Relaxed crystal structures

MoB2 (R-3m), relaxed in PBE:
{"group": "R-3m", "cell": {"a": 3.019, "c": 20.948}, "sites": [["Mo", "6c", 0, 0, 0.0756], ["B", "6c", 0, 0, 0.1816], ["B", "6c", 0, 0, 0.3322]]}

V2MoB6 (P6/mmm), relaxed in PBE:
{"group": "P6/mmm", "cell": {"a": 3.015, "c": 9.329}, "sites": [["Mo", "1a", 0, 0, 0], ["V", "2e", 0, 0, 0.338], ["B", "4h", "1/3", "2/3", 0.1779], ["B", "2d", "1/3", "2/3", 0.5]]}

Ti2MoB6 (P6/mmm), relaxed in PBE:
{"group": "P6/mmm", "cell": {"a": 3.051, "c": 9.61}, "sites": [["Mo", "1a", 0, 0, 0], ["Ti", "2e", 0, 0, 0.3308], ["B", "4h", "1/3", "2/3", 0.1702], ["B", "2d", "1/3", "2/3", 0.5]]}

CoB2 (P6/mmm), relaxed in PBE:
{"group": "P6/mmm", "cell": {"a": 2.999, "c": 2.827}, "sites": [["Co", "1a", 0, 0, 0], ["B", "2d", "1/3", "2/3", 0.5]]}
